Relaxed structures from a DFT study of the reaction O-Hf(NEtMe)3* + H2O → O-Hf(NEtMe)2(OH)* + HNEtMe (co-reactant's ligand exchange; following O-H* + Hf(NEtMe)4 → O-Hf(NEtMe)3* + HNEtMe; the grafted Hf is bonded to two O and one OH of the surface) on hydroxylated monoclinic HfO2(001), with 7.6 bridging OH per nm²

They can include metastable forms and reference structures, such as a clean host or a free molecule. Learned potentials proposed many of the starting structures, and made any amorphous part.

A slab (C9H41Hf33N3O73), relaxed in r2SCAN+rVV10 with the first 36 atoms held:
159
Lattice="10.179 0 0 0 10.3684 0 0 0 30" pbc="T T F"
H 3.292 1.962 6
H 8.381 1.962 6.001
H 3.289 7.146 6
H 8.379 7.145 6
O 3.831 1.323 6.473
O 8.92 1.324 6.473
O 3.829 6.508 6.472
O 8.919 6.507 6.472
H 0.565 0.193 6.641
H 5.654 0.192 6.641
H 0.564 5.377 6.64
H 5.653 5.374 6.643
O 4.339 3.886 6.775
O 9.429 3.885 6.775
O 4.34 9.07 6.774
O 9.429 9.07 6.774
O 1.188 0.791 7.1
O 6.277 0.791 7.099
O 1.187 5.975 7.099
O 6.276 5.973 7.1
Hf 2.993 4.966 7.691
Hf 8.083 4.966 7.691
Hf 2.994 10.15 7.691
Hf 8.083 10.15 7.691
Hf 5.069 2.406 7.925
Hf 10.158 2.406 7.924
Hf 5.069 7.59 7.924
Hf 10.158 7.59 7.924
O 1.733 3.438 8.218
O 6.823 3.437 8.218
O 1.733 8.621 8.218
O 6.823 8.621 8.218
O 3.591 1.225 9.029
O 8.681 1.225 9.029
O 3.592 6.409 9.028
O 8.681 6.409 9.028
O 4.033 3.887 9.316
O 9.126 3.887 9.312
O 4.037 9.07 9.309
O 9.122 9.07 9.31
O 5.906 1.642 9.834
O 0.811 1.653 9.835
O 0.813 6.834 9.841
O 5.904 6.826 9.833
Hf 2.456 2.779 10.206
Hf 7.554 2.772 10.2
Hf 2.467 7.956 10.2
Hf 7.55 7.954 10.2
Hf 9.788 0.218 10.646
Hf 4.703 0.216 10.656
Hf 4.697 5.402 10.653
Hf 9.802 5.397 10.663
O 6.388 4.263 10.939
O 1.308 9.455 10.924
O 1.31 4.27 10.952
O 6.384 9.436 10.953
O 3.128 1.33 11.602
O 8.219 1.326 11.59
O 3.133 6.51 11.599
O 8.218 6.514 11.606
O 3.619 3.848 11.891
O 8.71 3.839 11.871
O 3.627 9.012 11.873
O 8.708 9.03 11.874
O 0.364 0.895 12.518
O 5.445 0.897 12.531
O 0.353 6.071 12.55
O 5.457 6.088 12.53
Hf 7.139 4.944 12.807
Hf 2.05 10.118 12.805
Hf 7.147 10.134 12.829
Hf 2.085 4.971 12.856
Hf 4.255 2.392 13.266
Hf 9.387 2.388 13.256
Hf 4.285 7.567 13.278
Hf 9.362 7.59 13.256
O 0.883 3.51 13.607
O 5.946 3.483 13.586
O 0.876 8.645 13.562
O 5.964 8.675 13.646
O 2.667 1.281 14.177
O 7.822 1.272 14.151
O 2.736 6.483 14.176
O 7.774 6.471 14.19
O 8.256 3.946 14.429
O 3.175 9.136 14.42
O 3.208 3.977 14.509
O 8.275 9.141 14.464
O 4.957 1.697 15.202
O 10.079 1.781 15.219
O 10.056 6.923 15.236
O 5.012 6.927 15.306
Hf 6.695 2.728 15.472
Hf 1.679 2.796 15.503
Hf 1.688 7.867 15.482
Hf 6.759 7.959 15.527
Hf 8.847 5.389 15.735
Hf 3.684 0.203 15.782
Hf 8.841 0.264 15.845
Hf 3.866 5.378 16.044
O 0.456 9.469 16.211
O 0.46 4.419 16.288
O 5.539 9.601 16.29
O 5.618 4.199 16.392
H 1.106 5.089 16.639
H 6.169 10.294 16.618
O 7.335 1.238 16.663
O 2.284 1.257 16.737
O 2.273 6.392 16.698
H 1.077 10.017 16.719
O 7.427 6.371 16.767
O 2.846 3.769 17.037
O 8.084 3.774 17.007
O 2.862 8.993 16.952
O 7.986 8.997 17.016
H 8.683 3.126 17.403
H 3.412 8.372 17.435
H 8.63 8.369 17.359
H 3.256 3.073 17.557
H 0.688 1.229 17.726
H 4.916 2.267 17.734
O 9.883 1.205 17.832
H 5.32 7.922 17.849
H 9.937 6.99 18.118
Hf 6.575 4.843 18.196
N 4.688 5.945 18.356
H 9.683 0.795 18.68
C 4.879 7.363 18.674
H 5.667 1.109 18.811
C 5.174 2.089 18.78
H 3.921 7.833 18.944
H 2.732 5.818 19.122
H 3.655 4.327 19.21
C 9.823 7.273 19.172
H 9.966 8.355 19.245
N 6.013 3.162 19.279
C 3.724 5.403 19.348
H 7.694 7.514 19.268
H 4.237 2.006 19.361
H 10.052 4.655 19.503
N 8.083 5.482 19.484
H 5.524 7.525 19.547
H 0.467 6.801 19.709
C 8.452 6.868 19.719
H 8.748 3.529 19.858
C 9.077 4.56 20.003
H 7.964 1.588 20.392
C 6.295 2.944 20.694
H 6.466 0.765 20.824
C 4.079 5.678 20.806
H 8.439 7.086 20.802
C 7.064 1.658 21.008
H 5.111 5.391 21.025
H 6.855 3.801 21.073
H 9.247 4.701 21.083
H 3.955 6.727 21.079
H 5.345 2.921 21.256
H 3.424 5.093 21.455
H 7.365 1.645 22.057

A slab (C9H41Hf33N3O73), relaxed in r2SCAN+rVV10 with the first 36 atoms held:
159
Lattice="10.179 0 0 0 10.3684 0 0 0 30" pbc="T T F"
H 3.292 1.962 6
H 8.381 1.962 6.001
H 3.289 7.146 6
H 8.379 7.145 6
O 3.831 1.323 6.473
O 8.92 1.324 6.473
O 3.829 6.508 6.472
O 8.919 6.507 6.472
H 0.565 0.193 6.641
H 5.654 0.192 6.641
H 0.564 5.377 6.64
H 5.653 5.374 6.643
O 4.339 3.886 6.775
O 9.429 3.885 6.775
O 4.34 9.07 6.774
O 9.429 9.07 6.774
O 1.188 0.791 7.1
O 6.277 0.791 7.099
O 1.187 5.975 7.099
O 6.276 5.973 7.1
Hf 2.993 4.966 7.691
Hf 8.083 4.966 7.691
Hf 2.994 10.15 7.691
Hf 8.083 10.15 7.691
Hf 5.069 2.406 7.925
Hf 10.158 2.406 7.924
Hf 5.069 7.59 7.924
Hf 10.158 7.59 7.924
O 1.733 3.438 8.218
O 6.823 3.437 8.218
O 1.733 8.621 8.218
O 6.823 8.621 8.218
O 3.591 1.225 9.029
O 8.681 1.225 9.029
O 3.592 6.409 9.028
O 8.681 6.409 9.028
O 4.033 3.887 9.316
O 9.126 3.887 9.313
O 4.038 9.07 9.308
O 9.121 9.07 9.31
O 5.907 1.641 9.832
O 0.811 1.652 9.834
O 0.814 6.832 9.84
O 5.904 6.825 9.833
Hf 2.456 2.779 10.206
Hf 7.554 2.772 10.201
Hf 2.467 7.956 10.2
Hf 7.55 7.955 10.2
Hf 9.788 0.218 10.646
Hf 4.703 0.217 10.656
Hf 4.697 5.401 10.653
Hf 9.801 5.397 10.664
O 6.387 4.26 10.943
O 1.307 9.456 10.923
O 1.308 4.268 10.953
O 6.385 9.437 10.952
O 3.128 1.33 11.601
O 8.219 1.326 11.59
O 3.134 6.51 11.599
O 8.218 6.514 11.606
O 3.619 3.848 11.891
O 8.709 3.84 11.875
O 3.627 9.013 11.871
O 8.708 9.029 11.874
O 0.363 0.896 12.519
O 5.447 0.9 12.53
O 0.354 6.072 12.55
O 5.459 6.089 12.528
Hf 7.139 4.943 12.811
Hf 2.05 10.119 12.804
Hf 7.148 10.136 12.828
Hf 2.084 4.97 12.857
Hf 4.256 2.393 13.267
Hf 9.387 2.388 13.259
Hf 4.286 7.568 13.274
Hf 9.36 7.589 13.256
O 0.882 3.511 13.612
O 5.942 3.489 13.596
O 0.876 8.642 13.562
O 5.965 8.675 13.642
O 2.669 1.281 14.172
O 7.821 1.274 14.152
O 2.739 6.481 14.176
O 7.774 6.47 14.192
O 8.254 3.946 14.437
O 3.174 9.134 14.415
O 3.206 3.975 14.509
O 8.276 9.141 14.462
O 4.956 1.697 15.203
O 10.082 1.778 15.219
O 10.053 6.921 15.24
O 5.013 6.929 15.299
Hf 6.691 2.731 15.481
Hf 1.68 2.795 15.509
Hf 1.684 7.867 15.481
Hf 6.761 7.958 15.525
Hf 8.843 5.387 15.746
Hf 3.689 0.198 15.775
Hf 8.844 0.263 15.844
Hf 3.86 5.386 16.035
O 0.465 9.477 16.207
O 0.458 4.411 16.301
O 5.545 9.606 16.281
O 5.598 4.19 16.414
H 1.103 5.086 16.647
H 6.174 10.299 16.612
O 2.286 1.247 16.727
O 7.339 1.237 16.662
O 2.263 6.382 16.691
H 1.088 10.042 16.695
O 7.418 6.371 16.765
O 2.875 8.982 16.949
O 2.86 3.765 17.047
O 8.061 3.774 17.015
O 7.992 8.995 17.014
H 8.669 3.136 17.415
H 3.436 8.355 17.412
H 8.63 8.366 17.367
H 3.344 3.066 17.495
H 0.681 1.229 17.745
O 9.877 1.204 17.835
H 5.042 2.128 17.822
H 5.432 7.967 17.867
H 9.941 6.948 18.064
Hf 6.539 4.854 18.206
N 4.696 6.017 18.357
H 9.666 0.809 18.687
C 4.957 7.423 18.681
H 5.994 1.15 18.911
C 5.29 1.998 18.882
H 4.025 7.946 18.946
H 2.728 6.022 19.097
C 9.864 7.208 19.127
H 3.548 0.749 19.15
H 3.54 4.47 19.17
H 10.038 8.284 19.219
N 5.96 3.211 19.343
C 3.684 5.533 19.331
H 7.742 7.489 19.285
H 10.036 4.553 19.376
N 8.096 5.448 19.464
C 4.025 1.598 19.647
H 0.51 6.702 19.628
H 5.6 7.548 19.563
H 3.296 2.413 19.685
C 8.501 6.822 19.705
H 8.716 3.476 19.831
C 9.089 4.498 19.935
H 4.25 1.301 20.671
C 6.301 3.072 20.751
C 4.036 5.765 20.797
H 8.522 7.026 20.791
H 6.883 2.152 20.936
H 9.33 4.65 20.999
H 5.045 5.412 21.024
H 6.889 3.923 21.09
H 3.972 6.815 21.085
H 5.411 3.02 21.389
H 3.338 5.21 21.429

A slab (C9H41Hf33N3O73), relaxed in r2SCAN+rVV10 with the first 36 atoms held:
159
Lattice="10.179 0 0 0 10.3684 0 0 0 30" pbc="T T F"
H 3.292 1.962 6
H 8.381 1.962 6.001
H 3.289 7.146 6
H 8.379 7.145 6
O 3.831 1.323 6.473
O 8.92 1.324 6.473
O 3.829 6.508 6.472
O 8.919 6.507 6.472
H 0.565 0.193 6.641
H 5.654 0.192 6.641
H 0.564 5.377 6.64
H 5.653 5.374 6.643
O 4.339 3.886 6.775
O 9.429 3.885 6.775
O 4.34 9.07 6.774
O 9.429 9.07 6.774
O 1.188 0.791 7.1
O 6.277 0.791 7.099
O 1.187 5.975 7.099
O 6.276 5.973 7.1
Hf 2.993 4.966 7.691
Hf 8.083 4.966 7.691
Hf 2.994 10.15 7.691
Hf 8.083 10.15 7.691
Hf 5.069 2.406 7.925
Hf 10.158 2.406 7.924
Hf 5.069 7.59 7.924
Hf 10.158 7.59 7.924
O 1.733 3.438 8.218
O 6.823 3.437 8.218
O 1.733 8.621 8.218
O 6.823 8.621 8.218
O 3.591 1.225 9.029
O 8.681 1.225 9.029
O 3.592 6.409 9.028
O 8.681 6.409 9.028
O 4.033 3.887 9.316
O 9.126 3.887 9.312
O 4.037 9.07 9.309
O 9.121 9.07 9.31
O 5.906 1.642 9.833
O 0.811 1.652 9.834
O 0.813 6.833 9.839
O 5.904 6.826 9.833
Hf 2.456 2.779 10.206
Hf 7.554 2.772 10.2
Hf 2.467 7.956 10.2
Hf 7.55 7.954 10.2
Hf 9.788 0.218 10.646
Hf 4.703 0.217 10.656
Hf 4.697 5.402 10.653
Hf 9.802 5.397 10.663
O 6.387 4.262 10.94
O 1.307 9.455 10.924
O 1.309 4.27 10.951
O 6.384 9.436 10.953
O 3.128 1.33 11.602
O 8.219 1.326 11.591
O 3.133 6.51 11.599
O 8.218 6.515 11.606
O 3.619 3.848 11.891
O 8.709 3.84 11.872
O 3.626 9.012 11.874
O 8.708 9.03 11.875
O 0.365 0.896 12.517
O 5.446 0.898 12.531
O 0.354 6.073 12.548
O 5.457 6.088 12.529
Hf 7.139 4.944 12.808
Hf 2.05 10.119 12.806
Hf 7.148 10.134 12.83
Hf 2.085 4.971 12.857
Hf 4.255 2.392 13.266
Hf 9.387 2.388 13.256
Hf 4.285 7.568 13.278
Hf 9.362 7.59 13.257
O 0.882 3.511 13.608
O 5.945 3.483 13.588
O 0.874 8.647 13.564
O 5.964 8.676 13.646
O 2.667 1.281 14.177
O 7.822 1.272 14.152
O 2.736 6.483 14.175
O 7.773 6.471 14.19
O 8.255 3.946 14.43
O 3.175 9.136 14.421
O 3.207 3.977 14.509
O 8.275 9.141 14.465
O 4.957 1.697 15.203
O 10.08 1.779 15.218
O 10.057 6.92 15.234
O 5.012 6.927 15.306
Hf 6.694 2.729 15.474
Hf 1.678 2.797 15.504
Hf 1.688 7.866 15.482
Hf 6.758 7.96 15.528
Hf 8.846 5.389 15.736
Hf 3.682 0.204 15.784
Hf 8.842 0.265 15.847
Hf 3.866 5.378 16.044
O 0.451 9.462 16.215
O 0.46 4.418 16.289
O 5.537 9.601 16.291
O 5.618 4.2 16.394
H 1.105 5.088 16.641
H 6.167 10.293 16.622
O 7.336 1.239 16.665
O 2.285 1.261 16.738
O 2.274 6.393 16.699
H 1.068 9.992 16.744
O 7.427 6.372 16.766
O 2.846 3.771 17.037
O 8.084 3.776 17.008
O 2.859 8.995 16.953
O 7.982 8.998 17.018
H 8.683 3.128 17.405
H 3.406 8.375 17.441
H 8.626 8.37 17.361
H 3.254 3.075 17.558
H 0.696 1.232 17.714
H 4.914 2.271 17.739
O 9.891 1.205 17.828
H 5.316 7.925 17.858
H 9.943 6.997 18.136
Hf 6.575 4.846 18.199
N 4.688 5.946 18.361
H 9.698 0.803 18.681
C 4.872 7.364 18.68
H 5.671 1.112 18.811
C 5.177 2.091 18.784
H 3.91 7.83 18.946
H 2.729 5.813 19.121
H 3.656 4.325 19.211
C 9.813 7.29 19.186
N 6.016 3.164 19.282
H 7.682 7.517 19.262
H 9.944 8.375 19.25
H 4.242 2.007 19.368
C 3.722 5.4 19.35
H 10.058 4.679 19.518
N 8.082 5.488 19.485
H 5.512 7.529 19.557
H 0.456 6.832 19.738
C 8.441 6.876 19.722
H 8.761 3.539 19.856
C 9.079 4.572 20.008
H 7.986 1.608 20.395
C 6.303 2.945 20.696
H 6.492 0.766 20.811
C 4.073 5.676 20.809
H 8.416 7.096 20.804
C 7.08 1.664 21.005
H 5.105 5.392 21.03
H 6.857 3.805 21.077
H 9.238 4.709 21.091
H 3.944 6.724 21.083
H 5.354 2.915 21.26
H 3.418 5.087 21.456
H 7.375 1.646 22.057

A slab (C9H39Hf33N3O72), relaxed in r2SCAN+rVV10 with the first 36 atoms held:
156
Lattice="10.179 0 0 0 10.3684 0 0 0 30" pbc="T T F"
H 3.292 1.962 6
H 8.381 1.962 6.001
H 3.289 7.146 6
H 8.379 7.145 6
O 3.831 1.323 6.473
O 8.92 1.324 6.473
O 3.829 6.508 6.472
O 8.919 6.507 6.472
H 0.565 0.193 6.641
H 5.654 0.192 6.641
H 0.564 5.377 6.64
H 5.653 5.374 6.643
O 4.339 3.886 6.775
O 9.429 3.885 6.775
O 4.34 9.07 6.774
O 9.429 9.07 6.774
O 1.188 0.791 7.1
O 6.277 0.791 7.099
O 1.187 5.975 7.099
O 6.276 5.973 7.1
Hf 2.993 4.966 7.691
Hf 8.083 4.966 7.691
Hf 2.994 10.15 7.691
Hf 8.083 10.15 7.691
Hf 5.069 2.406 7.925
Hf 10.158 2.406 7.924
Hf 5.069 7.59 7.924
Hf 10.158 7.59 7.924
O 1.733 3.438 8.218
O 6.823 3.437 8.218
O 1.733 8.621 8.218
O 6.823 8.621 8.218
O 3.591 1.225 9.029
O 8.681 1.225 9.029
O 3.592 6.409 9.028
O 8.681 6.409 9.028
O 4.032 3.887 9.32
O 9.126 3.888 9.315
O 4.035 9.069 9.308
O 9.123 9.071 9.307
O 0.812 1.65 9.834
O 5.907 1.641 9.828
O 0.814 6.83 9.842
O 5.905 6.823 9.832
Hf 2.454 2.781 10.21
Hf 7.553 2.77 10.201
Hf 2.467 7.955 10.203
Hf 7.553 7.95 10.196
Hf 4.696 0.22 10.65
Hf 9.787 0.218 10.647
Hf 4.697 5.402 10.658
Hf 9.805 5.395 10.667
O 6.388 4.26 10.945
O 1.3 9.447 10.935
O 6.378 9.433 10.942
O 1.309 4.266 10.965
O 3.127 1.333 11.596
O 8.219 1.325 11.585
O 3.131 6.508 11.605
O 8.223 6.511 11.603
O 8.714 3.837 11.881
O 3.624 3.852 11.902
O 3.621 9.013 11.87
O 8.706 9.025 11.86
O 0.363 0.902 12.524
O 5.447 0.907 12.515
O 5.458 6.089 12.533
O 0.357 6.073 12.561
Hf 7.141 4.944 12.811
Hf 2.055 10.128 12.808
Hf 7.131 10.129 12.805
Hf 2.086 4.967 12.878
Hf 4.271 2.401 13.272
Hf 9.394 2.397 13.266
Hf 4.265 7.562 13.281
Hf 9.369 7.593 13.252
O 0.891 3.499 13.623
O 5.963 3.49 13.603
O 0.847 8.691 13.604
O 5.936 8.684 13.644
O 7.824 1.263 14.135
O 2.697 1.286 14.162
O 2.706 6.498 14.186
O 7.784 6.468 14.184
O 8.271 3.945 14.446
O 3.165 9.134 14.413
O 8.248 9.121 14.414
O 3.216 3.977 14.528
O 5.021 1.678 15.191
O 10.087 1.769 15.267
O 5.002 6.92 15.303
O 10.037 6.972 15.267
Hf 6.724 2.74 15.493
Hf 1.693 2.777 15.536
Hf 1.678 7.91 15.518
Hf 6.752 7.935 15.511
Hf 8.857 5.404 15.747
Hf 3.733 0.199 15.765
Hf 8.84 0.212 15.755
Hf 3.853 5.382 16.069
O 0.465 4.43 16.285
O 0.463 9.578 16.317
O 5.582 9.591 16.306
O 5.615 4.195 16.398
H 1.106 5.098 16.646
O 2.393 1.273 16.704
O 7.502 1.288 16.692
O 2.26 6.416 16.705
H 1.094 10.193 16.745
H 6.204 10.229 16.717
O 7.412 6.369 16.759
O 2.899 9.002 16.938
O 8.083 3.821 17.03
O 8.003 8.981 16.956
O 2.834 3.786 17.066
H 8.648 3.146 17.42
H 8.631 8.39 17.382
H 3.42 8.387 17.457
H 3.245 3.083 17.577
H 4.934 2.258 17.715
H 5.3 7.92 17.861
Hf 6.557 4.86 18.216
H 9.914 7.003 18.15
N 4.661 5.945 18.362
C 4.852 7.363 18.683
H 5.721 1.111 18.788
C 5.198 2.076 18.759
H 3.893 7.833 18.951
H 2.705 5.808 19.133
H 3.642 4.325 19.233
C 9.777 7.325 19.191
H 9.911 8.409 19.232
H 4.262 1.959 19.334
N 6.003 3.167 19.274
H 7.645 7.559 19.25
C 3.701 5.402 19.362
N 8.037 5.533 19.511
H 10.012 4.726 19.586
H 5.492 7.522 19.56
C 8.399 6.924 19.725
H 0.413 6.875 19.76
H 8.712 3.588 19.926
C 9.026 4.624 20.064
H 7.939 1.6 20.421
C 6.261 2.956 20.697
C 4.055 5.693 20.817
H 8.367 7.163 20.802
H 6.44 0.782 20.853
C 7.034 1.68 21.028
H 5.091 5.42 21.037
H 6.803 3.821 21.084
H 9.17 4.78 21.145
H 3.917 6.741 21.084
H 5.299 2.929 21.237
H 3.409 5.102 21.469
H 7.326 1.681 22.08

A slab (C6H32Hf33N2O73), relaxed in r2SCAN+rVV10 with the first 36 atoms held:
146
Lattice="10.179 0 0 0 10.3684 0 0 0 30" pbc="T T F"
H 3.292 1.962 6
H 8.381 1.962 6.001
H 3.289 7.146 6
H 8.379 7.145 6
O 3.831 1.323 6.473
O 8.92 1.324 6.473
O 3.829 6.508 6.472
O 8.919 6.507 6.472
H 0.565 0.193 6.641
H 5.654 0.192 6.641
H 0.564 5.377 6.64
H 5.653 5.374 6.643
O 4.339 3.886 6.775
O 9.429 3.885 6.775
O 4.34 9.07 6.774
O 9.429 9.07 6.774
O 1.188 0.791 7.1
O 6.277 0.791 7.099
O 1.187 5.975 7.099
O 6.276 5.973 7.1
Hf 2.993 4.966 7.691
Hf 8.083 4.966 7.691
Hf 2.994 10.15 7.691
Hf 8.083 10.15 7.691
Hf 5.069 2.406 7.925
Hf 10.158 2.406 7.924
Hf 5.069 7.59 7.924
Hf 10.158 7.59 7.924
O 1.733 3.438 8.218
O 6.823 3.437 8.218
O 1.733 8.621 8.218
O 6.823 8.621 8.218
O 3.591 1.225 9.029
O 8.681 1.225 9.029
O 3.592 6.409 9.028
O 8.681 6.409 9.028
O 4.032 3.886 9.316
O 9.125 3.888 9.321
O 4.033 9.068 9.308
O 9.124 9.071 9.308
O 0.816 1.645 9.831
O 5.907 1.642 9.826
O 0.816 6.825 9.839
O 5.906 6.824 9.828
Hf 2.457 2.779 10.207
Hf 7.551 2.771 10.203
Hf 2.464 7.957 10.203
Hf 7.553 7.953 10.197
Hf 4.697 0.218 10.649
Hf 9.789 0.22 10.648
Hf 4.7 5.403 10.653
Hf 9.8 5.399 10.669
O 6.394 4.265 10.943
O 1.294 9.441 10.944
O 6.381 9.435 10.94
O 1.301 4.258 10.967
O 3.125 1.333 11.598
O 8.224 1.33 11.587
O 3.132 6.512 11.603
O 8.222 6.514 11.605
O 3.625 3.849 11.89
O 8.713 3.844 11.902
O 3.618 9.026 11.872
O 8.708 9.027 11.866
O 0.366 0.909 12.523
O 5.454 0.912 12.504
O 5.467 6.097 12.517
O 0.364 6.085 12.554
Hf 7.138 4.943 12.82
Hf 2.052 10.126 12.818
Hf 7.141 10.141 12.805
Hf 2.077 4.956 12.861
Hf 4.268 2.39 13.264
Hf 9.398 2.397 13.279
Hf 4.278 7.569 13.271
Hf 9.365 7.59 13.259
O 0.877 3.514 13.643
O 5.968 3.476 13.587
O 0.844 8.69 13.62
O 5.933 8.718 13.642
O 7.827 1.264 14.146
O 2.701 1.278 14.17
O 2.722 6.476 14.19
O 7.787 6.458 14.19
O 3.159 9.126 14.427
O 8.249 9.125 14.423
O 3.205 3.949 14.492
O 8.267 3.933 14.497
O 5.029 1.656 15.189
O 5.02 6.93 15.212
O 10.117 1.751 15.259
O 10.032 6.961 15.272
Hf 6.698 2.765 15.505
Hf 1.663 7.921 15.539
Hf 6.749 7.96 15.507
Hf 1.706 2.77 15.557
Hf 3.737 0.185 15.783
Hf 8.845 0.234 15.765
Hf 8.851 5.403 15.773
Hf 3.808 5.415 15.936
O 5.578 4.257 16.292
O 0.444 4.401 16.32
O 0.479 9.578 16.343
O 5.57 9.555 16.363
O 2.398 1.258 16.714
O 7.556 1.364 16.708
H 1.086 5.076 16.674
O 2.216 6.396 16.682
O 7.423 6.423 16.764
H 1.105 10.204 16.765
H 6.186 10.132 16.851
O 2.955 8.955 16.976
O 8.005 9.025 16.958
O 2.874 3.827 17.055
O 7.979 3.922 17.165
H 3.567 8.321 17.368
H 8.607 8.442 17.429
H 3.421 3.211 17.552
H 8.497 3.214 17.564
H 5.335 1.989 17.804
O 4.657 6.199 17.877
Hf 6.379 5.048 18.148
H 3.93 6.209 18.51
H 9.628 7.019 18.481
C 5.202 2.128 18.885
H 4.138 1.923 19.097
H 7.28 7.805 19.076
N 5.516 3.506 19.217
H 5.755 0.076 19.315
H 7.106 1.214 19.336
H 9.614 8.511 19.447
C 9.367 7.446 19.458
C 6.056 1.087 19.603
N 7.466 5.83 19.723
C 7.887 7.222 19.776
H 10.019 6.968 20.19
H 3.853 3.753 20.502
C 4.947 3.872 20.509
H 5.95 1.167 20.687
H 5.171 4.916 20.748
H 7.646 4.03 20.783
H 9.104 5.019 20.817
C 8.007 5.059 20.828
H 7.677 7.635 20.776
H 5.339 3.266 21.337
H 7.708 5.482 21.8

A slab (C6H32Hf33N2O73), relaxed in r2SCAN+rVV10 with the first 36 atoms held:
146
Lattice="10.179 0 0 0 10.3684 0 0 0 30" pbc="T T F"
H 3.292 1.962 6
H 8.381 1.962 6.001
H 3.289 7.146 6
H 8.379 7.145 6
O 3.831 1.323 6.473
O 8.92 1.324 6.473
O 3.829 6.508 6.472
O 8.919 6.507 6.472
H 0.565 0.193 6.641
H 5.654 0.192 6.641
H 0.564 5.377 6.64
H 5.653 5.374 6.643
O 4.339 3.886 6.775
O 9.429 3.885 6.775
O 4.34 9.07 6.774
O 9.429 9.07 6.774
O 1.188 0.791 7.1
O 6.277 0.791 7.099
O 1.187 5.975 7.099
O 6.276 5.973 7.1
Hf 2.993 4.966 7.691
Hf 8.083 4.966 7.691
Hf 2.994 10.15 7.691
Hf 8.083 10.15 7.691
Hf 5.069 2.406 7.925
Hf 10.158 2.406 7.924
Hf 5.069 7.59 7.924
Hf 10.158 7.59 7.924
O 1.733 3.438 8.218
O 6.823 3.437 8.218
O 1.733 8.621 8.218
O 6.823 8.621 8.218
O 3.591 1.225 9.029
O 8.681 1.225 9.029
O 3.592 6.409 9.028
O 8.681 6.409 9.028
O 4.033 3.887 9.316
O 9.124 3.888 9.322
O 4.034 9.068 9.309
O 9.125 9.071 9.307
O 0.816 1.646 9.831
O 5.905 1.644 9.829
O 0.815 6.826 9.841
O 5.906 6.825 9.83
Hf 2.457 2.779 10.207
Hf 7.551 2.771 10.203
Hf 2.464 7.956 10.203
Hf 7.554 7.953 10.196
Hf 4.697 0.218 10.65
Hf 9.789 0.22 10.648
Hf 4.701 5.402 10.653
Hf 9.799 5.399 10.669
O 6.395 4.265 10.943
O 1.297 9.444 10.941
O 6.384 9.44 10.934
O 1.301 4.259 10.966
O 3.125 1.332 11.598
O 8.223 1.33 11.586
O 3.133 6.511 11.602
O 8.221 6.513 11.607
O 3.625 3.847 11.889
O 8.712 3.845 11.906
O 3.619 9.024 11.871
O 8.711 9.025 11.861
O 0.364 0.906 12.526
O 5.449 0.905 12.512
O 5.464 6.09 12.521
O 0.364 6.082 12.554
Hf 7.138 4.942 12.823
Hf 2.052 10.126 12.817
Hf 7.143 10.14 12.802
Hf 2.077 4.956 12.86
Hf 4.267 2.39 13.263
Hf 9.394 2.396 13.279
Hf 4.277 7.568 13.27
Hf 9.367 7.589 13.257
O 0.875 3.514 13.64
O 5.969 3.472 13.587
O 0.851 8.682 13.613
O 5.944 8.702 13.626
O 7.82 1.264 14.145
O 2.701 1.277 14.169
O 2.722 6.476 14.189
O 7.791 6.454 14.193
O 3.164 9.128 14.429
O 8.255 9.125 14.415
O 3.204 3.949 14.487
O 8.266 3.93 14.507
O 5.014 1.676 15.209
O 5.021 6.933 15.216
O 10.109 1.758 15.257
O 10.037 6.959 15.271
Hf 6.685 2.783 15.517
Hf 1.666 7.919 15.537
Hf 6.757 7.953 15.493
Hf 1.702 2.769 15.552
Hf 3.731 0.189 15.788
Hf 8.835 0.243 15.758
Hf 8.863 5.398 15.778
Hf 3.816 5.408 15.933
O 5.598 4.294 16.286
O 0.458 4.404 16.322
O 5.573 9.542 16.321
O 0.472 9.579 16.328
O 2.362 1.244 16.704
O 7.549 1.38 16.707
H 1.102 5.085 16.666
O 2.221 6.393 16.683
H 1.098 10.219 16.733
O 7.452 6.432 16.779
H 6.172 10.121 16.826
O 7.999 9.036 16.945
O 2.892 3.805 17.05
O 2.952 8.958 16.981
O 8 3.95 17.206
H 3.576 8.325 17.353
H 8.612 8.457 17.407
H 3.448 3.18 17.524
H 8.52 3.231 17.583
H 4.859 1.426 17.867
O 4.63 6.138 17.887
Hf 6.411 5.104 18.182
H 3.901 6.269 18.499
H 9.572 7.173 18.612
C 5.004 1.19 18.929
H 7.026 1.871 18.919
H 7.184 7.962 18.944
H 5.271 0.134 19.021
N 5.807 3.509 19.326
H 4.047 1.345 19.43
C 6.108 2.099 19.463
C 9.232 7.665 19.533
H 9.48 8.728 19.472
C 7.731 7.45 19.74
N 7.333 6.049 19.774
H 3.803 3.585 20.093
C 4.818 3.95 20.304
H 4.767 5.045 20.342
H 9.818 7.238 20.348
H 6.286 1.858 20.524
H 7.432 7.942 20.679
C 7.713 5.438 21.037
H 7.403 4.394 21.061
H 8.798 5.46 21.204
H 5.09 3.622 21.318
H 7.248 5.958 21.889
